Relaxed structures: Cmcm SnSe(010) on 6H SiC(10-10)

5 cells of SnSe(010) on 2 of SiC(10-10), with [101] along [1-210]; the film is strained by +2.5% and +0.5% in the plane and −0.5% along its normal. The learned potential PET-MAD placed the film on the substrate, for up to three pairs of terminations. DFT then relaxed up to 6 Å on each side of the interface, with the rest of the substrate held and the rest of the film rigid, and the same atoms of each slab alone.

The interface (84 C, 40 Se, 84 Si and 40 Sn atoms), relaxed in r2SCAN+rVV10:
248
Lattice="-6.1485 0 0 -3.0743 -15.0858 0 0 0 56" pbc="T T F"
Si -7.686 -14.983 7.527
Si -4.612 -14.983 7.527
C -7.684 -13.273 7.456
C -4.61 -13.273 7.456
Si -6.148 -12.534 8.099
Si -3.074 -12.534 8.099
C -6.148 -0.744 8.11
C -3.074 -0.744 8.11
Si -6.15 -2.596 8.207
Si -3.076 -2.596 8.207
C -6.151 -10.738 8.332
C -3.076 -10.738 8.332
Si -7.688 -9.983 8.945
Si -4.613 -9.983 8.945
C -4.612 -3.194 9.078
C -1.538 -3.194 9.078
C -7.689 -8.182 9.2
C -4.614 -8.182 9.2
Si -4.614 -5.052 9.219
Si -1.54 -5.052 9.219
Si -6.151 -7.586 9.917
Si -3.077 -7.586 9.917
Si -6.148 -15.056 9.992
Si -3.073 -15.056 9.992
C -6.147 -13.207 9.98
C -3.073 -13.207 9.98
C -6.151 -5.668 9.991
C -3.077 -5.668 9.991
Si -7.684 -12.552 10.836
Si -4.61 -12.552 10.836
C -4.611 -0.653 10.833
C -1.536 -0.653 10.833
C -7.685 -10.683 10.861
C -4.611 -10.683 10.861
Si -4.612 -2.52 10.877
Si -1.538 -2.52 10.877
Si -6.149 -10.056 11.72
Si -3.074 -10.056 11.72
C -6.149 -3.154 11.738
C -3.075 -3.154 11.738
C -6.149 -8.164 11.765
C -3.075 -8.164 11.765
Si -6.15 -5.039 11.785
Si -3.076 -5.039 11.785
Si -7.685 -15.067 12.636
Si -4.611 -15.067 12.636
C -7.685 -13.194 12.632
C -4.611 -13.194 12.632
Si -7.687 -7.566 12.625
Si -4.612 -7.566 12.625
C -4.613 -5.655 12.634
C -1.539 -5.655 12.634
Si -6.149 -12.566 13.518
Si -3.074 -12.566 13.518
C -6.148 -10.681 13.518
C -3.074 -10.681 13.518
Si -6.148 -2.512 13.518
Si -3.074 -2.512 13.518
C -6.148 -0.627 13.518
C -3.074 -0.627 13.518
Si -7.686 -10.055 14.405
Si -4.611 -10.055 14.405
C -7.686 -8.17 14.405
C -4.611 -8.17 14.405
Si -4.611 -5.024 14.405
Si -1.537 -5.024 14.405
C -4.611 -3.138 14.405
C -1.537 -3.138 14.405
Si -6.148 -15.082 15.293
Si -3.074 -15.082 15.293
C -6.149 -13.191 15.293
C -3.074 -13.191 15.293
Si -6.148 -7.539 15.293
Si -3.074 -7.539 15.293
C -6.148 -5.648 15.293
C -3.074 -5.648 15.293
Si -7.686 -12.566 16.18
Si -4.611 -12.566 16.18
C -7.686 -10.681 16.18
C -4.611 -10.681 16.18
Si -4.611 -2.512 16.18
Si -1.537 -2.512 16.18
C -4.611 -0.627 16.18
C -1.537 -0.627 16.18
Si -6.148 -10.055 17.068
Si -3.074 -10.055 17.068
C -6.148 -8.17 17.068
C -3.074 -8.17 17.068
Si -6.148 -5.024 17.068
Si -3.074 -5.024 17.068
C -6.148 -3.138 17.068
C -3.074 -3.138 17.068
Si -7.686 -15.082 17.955
Si -4.611 -15.082 17.955
C -7.686 -13.191 17.955
C -4.611 -13.191 17.955
Si -4.611 -7.539 17.955
Si -1.537 -7.539 17.955
C -4.611 -5.648 17.955
C -1.537 -5.648 17.955
Si -6.149 -12.566 18.843
Si -3.074 -12.566 18.843
C -6.148 -10.681 18.843
C -3.074 -10.681 18.843
Si -6.148 -2.512 18.843
Si -3.074 -2.512 18.843
C -6.148 -0.627 18.843
C -3.074 -0.627 18.843
Si -7.686 -10.055 19.73
Si -4.611 -10.055 19.73
C -7.686 -8.17 19.73
C -4.611 -8.17 19.73
Si -4.611 -5.024 19.73
Si -1.537 -5.024 19.73
C -4.611 -3.138 19.73
C -1.537 -3.138 19.73
Si -3.075 -15.084 20.631
C -6.149 -13.185 20.61
C -3.078 -13.185 20.619
Si -6.15 -7.526 20.618
Si -3.076 -7.542 20.617
C -3.075 -5.669 20.611
C -6.15 -5.639 20.62
Si -3.074 0 20.629
Si -7.686 -12.573 21.496
Si -4.616 -12.576 21.507
C -7.676 -10.677 21.524
C -4.6 -10.679 21.528
Si -4.636 -2.502 21.496
Si -1.522 -2.501 21.496
C -4.611 -0.616 21.51
C -1.537 -0.614 21.517
C -3.079 -3.179 22.264
Si -3.059 -10.053 22.41
Si -6.136 -10.048 22.4
C -6.154 -8.168 22.411
C -3.079 -8.165 22.425
Si -6.155 -4.976 22.401
Si -3.078 -5.034 22.381
C -6.157 -3.097 22.434
C -7.684 -13.187 23.259
C -4.63 -13.191 23.284
Si -4.629 -7.496 23.282
Si -1.536 -7.493 23.278
C -4.636 -5.624 23.283
C -1.526 -5.618 23.294
Si -4.599 -0.022 23.328
Si -1.548 -0.023 23.342
Si -3.088 -2.554 23.968
Si -6.165 -12.583 24.114
C -3.077 -0.711 24.14
Si -3.077 -12.615 24.189
C -6.113 -10.694 24.227
C -3.043 -10.691 24.23
C -6.138 -0.555 24.21
Si -6.157 -2.419 24.3
C -4.558 -3.078 25.008
C -1.625 -3.065 25.012
Si -7.65 -10.03 25.051
Si -4.568 -10.041 25.082
C -7.677 -8.17 25.104
C -4.653 -8.169 25.098
Si -4.589 -4.914 25.078
Si -1.581 -4.907 25.103
Si -3.091 -7.403 25.776
C -3.087 -5.658 25.787
Si -6.176 -7.425 25.928
C -6.16 -5.56 25.95
Sn -3.025 -14.38 26.152
Se -6.373 -13.462 26.294
Sn -3.121 -1.812 26.383
Se -4.281 -10.775 27.284
Sn -6.912 -11.113 27.428
Sn -5.998 -4.823 28.038
Se -6.313 -7.992 28.194
Se -0.522 -2.339 28.333
Sn -3.574 -7.907 28.364
Se -3.474 -5.08 28.605
Sn -4.565 -0.467 28.799
Se -4.595 -14.516 29.824
Se -7.286 -11.497 29.911
Se -6.748 -5.267 30.614
Sn -4.717 -12.126 30.77
Se -3.514 -8.358 30.882
Se -3.845 -2.232 30.944
Sn -1.163 -1.896 31.012
Sn -7.02 -8 31.212
Sn -3.951 -4.948 31.237
Sn -5.158 -12.874 33.9
Sn -2.084 -9.857 33.9
Sn -5.158 -6.84 33.9
Sn -2.084 -3.823 33.9
Sn -5.158 -0.805 33.9
Se -8.228 -12.873 34.113
Se -5.154 -9.856 34.113
Se -2.08 -6.839 34.113
Se -5.154 -3.822 34.113
Se -2.08 -0.805 34.113
Se -5.154 -12.871 36.593
Se -2.08 -9.854 36.593
Se -5.154 -6.837 36.593
Se -2.08 -3.82 36.593
Se -5.154 -0.803 36.593
Sn -8.232 -12.871 36.807
Sn -5.158 -9.854 36.807
Sn -2.083 -6.837 36.807
Sn -5.158 -3.82 36.807
Sn -2.083 -0.802 36.807
Sn -3.621 -14.383 39.741
Sn -6.695 -11.366 39.741
Sn -3.621 -8.348 39.741
Sn -6.695 -5.331 39.741
Sn -3.621 -2.314 39.741
Se -6.691 -14.382 39.955
Se -3.617 -11.365 39.955
Se -6.691 -8.348 39.955
Se -3.617 -5.33 39.955
Se -0.543 -2.313 39.955
Se -3.617 -14.38 42.434
Se -6.691 -11.363 42.434
Se -3.617 -8.346 42.434
Se -6.691 -5.328 42.434
Se -3.617 -2.311 42.434
Sn -6.695 -14.38 42.649
Sn -3.62 -11.362 42.649
Sn -6.695 -8.345 42.649
Sn -3.62 -5.328 42.649
Sn -0.546 -2.311 42.649
Sn -5.437 -12.769 45.625
Sn -2.363 -9.752 45.625
Sn -5.437 -6.734 45.625
Sn -2.363 -3.717 45.625
Sn -5.437 -0.7 45.625
Se -8.231 -12.743 45.853
Se -5.157 -9.726 45.853
Se -2.082 -6.709 45.853
Se -5.157 -3.692 45.853
Se -2.082 -0.675 45.853
Se -5.147 -12.738 48.315
Se -2.073 -9.721 48.315
Se -5.147 -6.704 48.315
Se -2.073 -3.687 48.315
Se -5.147 -0.67 48.315
Sn -8.48 -12.816 48.543
Sn -5.406 -9.799 48.543
Sn -2.332 -6.782 48.543
Sn -5.406 -3.765 48.543
Sn -2.332 -0.748 48.543

The strained slab of Cmcm SnSe(010) alone (40 Se and 40 Sn atoms), relaxed in r2SCAN+rVV10:
80
Lattice="-6.1485 0 0 -3.0743 -15.0858 0 0 0 33.6" pbc="T T F"
Sn -3.641 -14.177 6.539
Sn -3.555 -8.133 6.545
Sn -6.783 -5.133 6.549
Sn -3.892 -2.13 6.549
Sn -6.897 -11.175 6.556
Se -6.995 -14.412 6.787
Se -3.55 -11.38 6.791
Se -6.918 -8.375 6.791
Se -3.44 -5.33 6.804
Se -0.547 -2.343 6.79
Se -3.901 -14.41 9.218
Se -6.639 -11.379 9.241
Se -3.83 -8.371 9.223
Se -6.533 -5.333 9.231
Se -3.627 -2.337 9.234
Sn -6.719 -14.178 9.474
Sn -3.834 -11.164 9.482
Sn -6.638 -8.134 9.479
Sn -3.728 -5.128 9.494
Sn -0.821 -2.116 9.485
Sn -5.116 -12.938 12.447
Sn -2.041 -9.921 12.447
Sn -5.116 -6.904 12.447
Sn -2.041 -3.887 12.447
Sn -5.116 -0.87 12.447
Se -8.186 -12.938 12.66
Se -5.112 -9.921 12.66
Se -2.038 -6.903 12.66
Se -5.112 -3.886 12.66
Se -2.038 -0.869 12.66
Se -5.112 -12.936 15.14
Se -2.038 -9.919 15.14
Se -5.112 -6.902 15.14
Se -2.038 -3.884 15.14
Se -5.112 -0.867 15.14
Sn -8.19 -12.935 15.354
Sn -5.115 -9.918 15.354
Sn -2.041 -6.901 15.354
Sn -5.115 -3.884 15.354
Sn -2.041 -0.867 15.354
Sn -3.579 -14.447 18.288
Sn -6.653 -11.43 18.288
Sn -3.579 -8.413 18.288
Sn -6.653 -5.396 18.288
Sn -3.578 -2.378 18.288
Se -6.649 -14.446 18.502
Se -3.575 -11.429 18.502
Se -6.649 -8.412 18.502
Se -3.575 -5.395 18.502
Se -0.5 -2.378 18.502
Se -3.575 -14.444 20.982
Se -6.649 -11.427 20.982
Se -3.575 -8.41 20.982
Se -6.649 -5.393 20.982
Se -3.575 -2.376 20.982
Sn -6.652 -14.444 21.196
Sn -3.578 -11.427 21.196
Sn -6.652 -8.41 21.196
Sn -3.578 -5.393 21.196
Sn -0.504 -2.375 21.196
Sn -5.394 -12.833 24.172
Sn -2.32 -9.816 24.172
Sn -5.394 -6.799 24.172
Sn -2.32 -3.782 24.172
Sn -5.394 -0.764 24.172
Se -8.188 -12.808 24.4
Se -5.114 -9.791 24.4
Se -2.04 -6.774 24.4
Se -5.114 -3.756 24.4
Se -2.04 -0.739 24.4
Se -5.105 -12.803 26.862
Se -2.031 -9.786 26.862
Se -5.105 -6.769 26.862
Se -2.031 -3.751 26.862
Se -5.105 -0.734 26.862
Sn -8.438 -12.881 27.09
Sn -5.363 -9.864 27.09
Sn -2.289 -6.847 27.09
Sn -5.363 -3.83 27.09
Sn -2.289 -0.812 27.09

The interface (84 C, 40 Se, 84 Si and 40 Sn atoms), relaxed in r2SCAN+rVV10:
248
Lattice="-6.1485 0 0 -3.0743 -15.0858 0 0 0 53.76" pbc="T T F"
Si -7.685 -10.041 6.51
Si -4.61 -10.041 6.51
C -4.612 -3.165 6.532
C -1.537 -3.165 6.532
C -7.689 -8.257 6.649
C -4.615 -8.257 6.649
Si -4.616 -4.886 6.778
Si -1.542 -4.886 6.778
Si -6.152 -7.607 7.332
Si -3.078 -7.607 7.332
C -6.153 -5.708 7.365
C -3.079 -5.708 7.365
C -6.148 -13.239 7.544
C -3.074 -13.239 7.544
Si -6.15 -14.954 7.67
Si -3.076 -14.954 7.67
Si -7.685 -12.57 8.244
Si -4.611 -12.57 8.244
Si -4.612 -2.55 8.241
Si -1.538 -2.55 8.241
C -7.684 -10.707 8.312
C -4.61 -10.707 8.312
C -4.612 -0.673 8.271
C -1.538 -0.673 8.271
Si -6.147 -10.055 9.177
Si -3.073 -10.055 9.177
C -6.15 -8.174 9.189
C -3.076 -8.174 9.189
Si -6.15 -5.021 9.204
Si -3.076 -5.021 9.204
C -6.149 -3.142 9.182
C -3.075 -3.142 9.182
Si -7.686 -15.053 10.102
Si -4.612 -15.053 10.102
C -7.686 -13.183 10.091
C -4.612 -13.183 10.091
Si -7.688 -7.559 10.059
Si -4.613 -7.559 10.059
C -4.612 -5.658 10.062
C -1.538 -5.658 10.062
Si -6.149 -12.563 10.954
Si -3.075 -12.563 10.954
C -6.148 -10.677 10.961
C -3.074 -10.677 10.961
Si -6.149 -2.519 10.952
Si -3.075 -2.519 10.952
C -6.149 -0.635 10.951
C -3.075 -0.635 10.951
Si -7.686 -10.055 11.844
Si -4.611 -10.055 11.844
C -7.686 -8.17 11.844
C -4.611 -8.17 11.844
Si -4.611 -5.024 11.844
Si -1.537 -5.024 11.844
C -4.611 -3.138 11.844
C -1.537 -3.138 11.844
Si -6.148 -15.082 12.732
Si -3.074 -15.082 12.732
C -6.149 -13.191 12.732
C -3.074 -13.191 12.732
Si -6.148 -7.539 12.732
Si -3.074 -7.539 12.732
C -6.148 -5.648 12.732
C -3.074 -5.648 12.732
Si -7.686 -12.566 13.619
Si -4.611 -12.566 13.619
C -7.686 -10.681 13.619
C -4.611 -10.681 13.619
Si -4.611 -2.512 13.619
Si -1.537 -2.512 13.619
C -4.611 -0.627 13.619
C -1.537 -0.627 13.619
Si -6.148 -10.055 14.507
Si -3.074 -10.055 14.507
C -6.148 -8.17 14.507
C -3.074 -8.17 14.507
Si -6.148 -5.024 14.507
Si -3.074 -5.024 14.507
C -6.148 -3.138 14.507
C -3.074 -3.138 14.507
Si -7.686 -15.082 15.394
Si -4.611 -15.082 15.394
C -7.686 -13.191 15.394
C -4.611 -13.191 15.394
Si -4.611 -7.539 15.394
Si -1.537 -7.539 15.394
C -4.611 -5.648 15.394
C -1.537 -5.648 15.394
Si -6.149 -12.566 16.282
Si -3.074 -12.566 16.282
C -6.148 -10.681 16.282
C -3.074 -10.681 16.282
Si -6.148 -2.512 16.282
Si -3.074 -2.512 16.282
C -6.148 -0.627 16.282
C -3.074 -0.627 16.282
Si -7.686 -10.055 17.169
Si -4.611 -10.055 17.169
C -7.686 -8.17 17.169
C -4.611 -8.17 17.169
Si -4.611 -5.024 17.169
Si -1.537 -5.024 17.169
C -4.611 -3.138 17.169
C -1.537 -3.138 17.169
Si -6.148 -15.082 18.057
Si -3.074 -15.082 18.057
C -6.149 -13.191 18.057
C -3.074 -13.191 18.057
Si -6.148 -7.539 18.057
Si -3.074 -7.539 18.057
C -6.148 -5.648 18.057
C -3.074 -5.648 18.057
Si -7.686 -12.566 18.944
Si -4.611 -12.566 18.944
C -7.686 -10.681 18.944
C -4.611 -10.681 18.944
Si -4.611 -2.512 18.944
Si -1.537 -2.512 18.944
C -4.611 -0.627 18.944
C -1.537 -0.627 18.944
Si -6.15 -10.047 19.766
Si -3.08 -10.05 19.842
C -6.141 -8.165 19.818
C -3.069 -8.17 19.833
Si -3.075 -5.019 19.845
C -6.146 -3.132 19.847
C -3.076 -3.139 19.846
Si -6.137 -5.022 19.857
C -7.709 -13.204 20.733
C -4.614 -13.206 20.717
Si -7.673 -7.512 20.686
Si -4.606 -7.51 20.694
C -1.537 -5.638 20.722
Si -4.625 -0.021 20.74
Si -1.544 -0.02 20.727
C -4.596 -5.636 20.767
C -6.163 -10.709 21.465
Si -6.155 -12.601 21.579
Si -3.098 -12.561 21.619
Si -6.153 -2.523 21.632
Si -3.08 -2.531 21.642
C -3.075 -0.656 21.608
C -6.17 -0.614 21.647
C -3.103 -10.676 21.675
Si -7.641 -10.04 22.415
Si -4.723 -10.043 22.444
C -7.653 -8.195 22.455
C -4.617 -8.191 22.462
Si -1.532 -5.073 22.549
C -1.56 -3.182 22.535
Si -4.595 -5.069 22.648
C -4.591 -3.186 22.553
Si -3.056 -7.596 23.279
Si -6.138 -7.457 23.267
C -6.141 -13.308 23.364
C -3.129 -13.068 23.443
C -3.027 -5.763 23.439
C -6.165 -5.687 23.373
Si -3.094 -0.081 23.417
Si -3.107 -15.02 23.475
C -6.916 -10.873 23.917
C -5.487 -10.748 24.069
Si -7.636 -12.574 24.222
Si -5.018 -2.352 24.184
Si -1.209 -2.418 24.208
C -4.645 -0.606 24.197
Si -4.731 -12.488 24.261
C -1.564 -0.609 24.314
Se -2.894 -8.896 25.294
Sn -5.537 -8.871 25.516
Sn -1.996 -5.968 25.609
Se -1.795 -3.324 26.325
Se -4.62 -12.673 26.573
Sn -1.648 -0.339 26.634
Se -4.701 -5.99 26.656
Sn -4.686 -3.379 26.72
Sn -7.982 -12.552 26.805
Se -4.665 -0.09 27.204
Se -5.57 -9.458 28.086
Sn -2.078 -10.132 28.481
Sn -4.995 -6.874 29.212
Se -1.465 -6.236 29.333
Se -4.826 -3.185 29.392
Se -1.521 -0.102 29.838
Sn -4.861 -0.319 29.895
Se -7.888 -12.319 30.092
Sn -1.31 -3.781 30.116
Sn -4.439 -12.649 30.357
Sn -6.504 -13.441 32.882
Sn -3.429 -10.424 32.882
Sn -6.504 -7.407 32.882
Sn -3.429 -4.389 32.882
Sn -0.355 -1.372 32.882
Se -3.426 -13.44 33.095
Se -6.5 -10.423 33.095
Se -3.426 -7.406 33.095
Se -6.5 -4.388 33.095
Se -3.426 -1.371 33.095
Se -6.5 -13.438 35.575
Se -3.426 -10.421 35.575
Se -6.5 -7.404 35.575
Se -3.426 -4.387 35.575
Se -0.351 -1.369 35.575
Sn -3.429 -13.438 35.789
Sn -6.503 -10.421 35.789
Sn -3.429 -7.404 35.789
Sn -6.503 -4.386 35.789
Sn -3.429 -1.369 35.789
Sn -4.967 -14.949 38.723
Sn -8.041 -11.932 38.723
Sn -4.967 -8.915 38.723
Sn -1.892 -5.898 38.723
Sn -4.967 -2.881 38.723
Se -8.037 -14.949 38.937
Se -4.963 -11.931 38.937
Se -1.889 -8.914 38.937
Se -4.963 -5.897 38.937
Se -1.888 -2.88 38.937
Se -4.963 -14.947 41.416
Se -8.037 -11.93 41.416
Se -4.963 -8.912 41.416
Se -1.889 -5.895 41.416
Se -4.963 -2.878 41.416
Sn -8.04 -14.946 41.631
Sn -4.966 -11.929 41.631
Sn -1.892 -8.912 41.631
Sn -4.966 -5.895 41.631
Sn -1.892 -2.878 41.631
Sn -6.783 -13.335 44.607
Sn -3.708 -10.318 44.607
Sn -6.783 -7.301 44.607
Sn -3.708 -4.284 44.607
Sn -0.634 -1.267 44.607
Se -3.428 -13.31 44.835
Se -6.502 -10.293 44.835
Se -3.428 -7.276 44.835
Se -6.502 -4.259 44.835
Se -3.428 -1.242 44.835
Se -6.493 -13.305 47.297
Se -3.419 -10.288 47.297
Se -6.493 -7.271 47.297
Se -3.419 -4.254 47.297
Se -0.345 -1.236 47.297
Sn -3.677 -13.383 47.525
Sn -6.752 -10.366 47.525
Sn -3.677 -7.349 47.525
Sn -6.752 -4.332 47.525
Sn -3.677 -1.315 47.525
